Relaxed structures from a DFT study of these cases:
- an inhibitor layer of benzoic acid (bound by PhCOOH + OH* → C7H5O2* + H2O) on amorphous Al2O3 with 7.2 OH per nm²
- a full inhibitor layer of benzoic acid (bound by PhCOOH + OH* → C7H5O2* + H2O) on amorphous Al2O3 with 7.2 OH per nm²

They can include metastable forms and reference structures, such as a clean host or a free molecule. Learned potentials proposed many of the starting structures, and made any amorphous part.

A slab (Al36H14O61), relaxed in r2SCAN+rVV10 with the first 52 atoms held:
111
Lattice="10.3634 0 0 -0.0736 10.699 0 0 0 32.5" pbc="T T F"
H 0.559 4.656 6
H 9.607 0.713 6.199
H 5.632 10.403 6.731
O 0.467 5.129 6.829
O 9.748 10.666 6.761
H 9.216 6.821 7.071
O 5.081 10.394 7.52
H 5.85 3.325 7.611
H 1.074 0.032 7.696
O 8.667 6.339 7.703
O 9.895 2.857 7.856
O 7.309 9.059 7.923
O 7.394 1.112 8.008
O 5.21 2.731 8.013
O 2.407 3.369 8.13
Al 9.449 4.684 8.081
Al 1.776 5.05 8.104
O 2.843 6.349 8.106
Al 8.641 10.293 8.097
O 1.708 0.529 8.281
Al 1.059 2.227 8.485
Al 5.694 1.061 8.626
O 7.882 4.029 8.639
O 9.609 8.793 8.656
Al 8.473 2.212 8.85
Al 5.698 9.097 8.78
Al 8.071 7.672 8.858
O 3.776 9.044 9.201
Al 3.864 3.176 9.336
O 0.419 4.942 9.326
O 9.387 0.712 9.424
Al 3.141 7.388 9.432
O 4.031 1.361 9.509
O 6.329 7.542 9.528
Al 2.936 10.63 9.5
O 5.972 10.427 9.972
Al 6.879 4.149 10.114
O 0.801 2.328 10.245
O 5.134 4.168 10.174
Al 10.305 8.272 10.16
O 1.593 7.613 10.329
O 9.011 7.104 10.36
O 7.605 2.534 10.503
O 2.728 4.054 10.619
Al 0.226 0.58 10.739
O 4.096 6.629 10.674
Al 0.954 4.024 10.781
O 1.936 10.629 10.955
O 7.274 5.504 11.122
Al 5.875 6.843 11.183
O 9.971 9.604 11.252
Al 4.009 4.947 11.604
Al 5.886 10.121 11.64
Al 8.893 5.935 11.701
O 10.055 4.547 11.953
Al 8.014 1.819 12.089
Al 1.986 7.267 12.083
O 9.742 1.329 12.21
O 6.373 8.449 12.191
O 4.388 10.534 12.495
O 6.883 0.556 12.578
O 2.475 5.649 12.568
O 5.234 5.973 12.622
O 0.262 7.418 12.659
Al 2.555 10.397 12.691
O 4.511 3.569 12.768
Al 10.095 9.121 12.898
O 2.729 8.533 13.064
O 7.628 3.127 13.177
O 2.306 1.431 13.319
O 8.611 5.926 13.511
O 0.877 10.226 13.532
Al 0.399 1.208 13.708
Al 3.492 2.589 13.832
Al 6.01 3.338 13.78
Al 9.674 4.36 13.809
Al 7.061 8.505 13.872
Al 5.352 0.239 14.035
O 8.812 8.622 13.964
O 0.304 2.916 14.339
Al 2.268 5.354 14.312
Al 5.124 6.144 14.327
O 5.072 1.914 14.495
O 0.548 5.513 14.534
Al 9.953 7.035 14.461
H 1.247 3.25 14.657
O 2.625 3.739 14.8
O 6.488 7.145 14.806
O 6.62 9.99 14.786
O 9.402 0.922 14.922
O 6.042 4.716 14.918
O 3.487 6.571 14.881
Al 2.84 8.338 14.936
O 3.883 9.996 14.893
Al 7.638 5.626 15.093
O 0.97 8.047 15.172
O 8.65 4.131 15.337
Al 8.052 10.644 15.648
Al 9.167 2.509 15.865
O 8.85 6.734 15.942
H 3.872 10.09 15.862
H 0.778 8.458 16.023
O 7.617 1.545 16.372
H 8.572 7.579 16.352
O 3.012 8.639 16.683
O 8.525 9.41 16.777
H 6.993 1.76 17.064
O 10.127 2.471 17.285
H 2.924 7.922 17.308
H 0.306 3.217 17.534
H 8.929 9.672 17.605

A slab (Al36C28H30O65), relaxed in r2SCAN+rVV10 with the first 52 atoms held:
159
Lattice="10.3634 0 0 -0.0736 10.699 0 0 0 32.5" pbc="T T F"
H 0.559 4.656 6
H 9.607 0.713 6.199
H 5.632 10.403 6.731
O 0.467 5.129 6.829
O 9.748 10.666 6.761
H 9.216 6.821 7.071
O 5.081 10.394 7.52
H 5.85 3.325 7.611
H 1.074 0.032 7.696
O 8.667 6.339 7.703
O 9.895 2.857 7.856
O 7.309 9.059 7.923
O 7.394 1.112 8.008
O 5.21 2.731 8.013
O 2.407 3.369 8.13
Al 9.449 4.684 8.081
Al 1.776 5.05 8.104
O 2.843 6.349 8.106
Al 8.641 10.293 8.097
O 1.708 0.529 8.281
Al 1.059 2.227 8.485
Al 5.694 1.061 8.626
O 7.882 4.029 8.639
O 9.609 8.793 8.656
Al 8.473 2.212 8.85
Al 5.698 9.097 8.78
Al 8.071 7.672 8.858
O 3.776 9.044 9.201
Al 3.864 3.176 9.336
O 0.419 4.942 9.326
O 9.387 0.712 9.424
Al 3.141 7.388 9.432
O 4.031 1.361 9.509
O 6.329 7.542 9.528
Al 2.936 10.63 9.5
O 5.972 10.427 9.972
Al 6.879 4.149 10.114
O 0.801 2.328 10.245
O 5.134 4.168 10.174
Al 10.305 8.272 10.16
O 1.593 7.613 10.329
O 9.011 7.104 10.36
O 7.605 2.534 10.503
O 2.728 4.054 10.619
Al 0.226 0.58 10.739
O 4.096 6.629 10.674
Al 0.954 4.024 10.781
O 1.936 10.629 10.955
O 7.274 5.504 11.122
Al 5.875 6.843 11.183
O 9.971 9.604 11.252
Al 4.009 4.947 11.604
Al 5.925 10.109 11.637
Al 8.879 5.938 11.678
O 10.059 4.588 11.94
Al 8.042 1.809 12.119
Al 2.014 7.311 12.069
O 6.406 8.404 12.15
O 9.752 1.269 12.246
O 2.461 5.667 12.545
O 4.418 10.527 12.462
O 6.901 0.537 12.603
O 5.246 5.968 12.622
O 0.354 7.586 12.74
Al 2.575 10.431 12.717
O 4.494 3.599 12.808
Al 10.095 9.254 12.914
O 2.818 8.539 13.028
O 2.28 1.506 13.194
O 7.614 3.076 13.265
O 8.725 6.15 13.441
O 0.916 10.269 13.593
Al 0.427 1.259 13.846
Al 3.493 2.546 13.774
Al 5.993 3.319 13.829
Al 9.643 4.51 13.818
Al 7.07 8.33 13.809
Al 5.356 0.197 14.014
O 8.787 8.843 14.047
O 0.044 2.956 14.287
Al 2.273 5.417 14.274
Al 5.161 6.091 14.327
Al 10.045 7.1 14.409
O 5.038 1.871 14.488
O 0.587 5.569 14.573
O 6.505 9.785 14.72
H 1.625 3.372 14.849
O 2.563 3.726 14.782
O 3.518 6.561 14.831
O 3.614 10.161 14.773
O 9.159 0.863 14.917
O 6.541 7.044 14.86
Al 2.875 8.357 14.857
O 5.906 4.632 15
O 1.086 8.083 15.25
O 8.649 4.342 15.352
Al 8.134 10.2 15.449
Al 9.054 2.595 15.539
H 3.244 10.655 15.521
Al 7.394 5.541 15.71
O 1.423 1.232 15.828
O 9.002 6.937 15.988
H 1.024 8.406 16.19
O 7.543 2.4 16.604
O 3.431 8.418 16.602
O 8.854 9.039 16.719
C 0.944 1.719 16.881
C 9.04 7.816 16.942
O 7.385 0.218 16.976
O 10.188 2.341 16.959
H 3.63 1.703 17.262
C 7.381 1.412 17.38
O 6.993 5.722 17.395
H 6.128 5.395 17.645
H 9.806 5.351 17.666
C 2.778 8.624 17.694
O 1.569 8.9 17.733
H 5.329 7.742 17.919
C 1.681 1.638 18.166
C 3.073 1.657 18.193
C 9.382 7.367 18.288
C 9.789 6.046 18.497
H 7.527 3.787 18.628
C 7.231 1.663 18.827
C 4.891 7.99 18.878
C 3.586 8.484 18.938
H 9.074 9.304 19.152
H 10.24 1.627 19.325
C 7.358 2.965 19.317
C 9.363 8.279 19.346
H 6.82 10.294 19.297
C 0.96 1.622 19.362
C 3.737 1.686 19.412
H 4.815 1.741 19.436
C 7.017 0.593 19.7
C 10.177 5.643 19.765
H 0.146 4.624 19.928
H 6.621 7.393 19.989
C 5.618 7.803 20.046
C 3.022 8.813 20.169
H 2.009 9.196 20.188
C 1.629 1.605 20.576
C 3.02 1.648 20.601
C 9.734 7.865 20.613
C 7.264 3.19 20.684
C 10.145 6.55 20.821
C 6.926 0.827 21.063
H 7.36 4.199 21.067
C 5.053 8.137 21.274
C 3.759 8.65 21.333
H 9.721 8.569 21.437
H 1.067 1.573 21.502
H 3.551 1.653 21.546
C 7.05 2.124 21.554
H 6.669 10.697 21.737
H 0.094 6.234 21.81
H 5.619 7.993 22.188
H 3.325 8.915 22.291
H 6.974 2.306 22.621
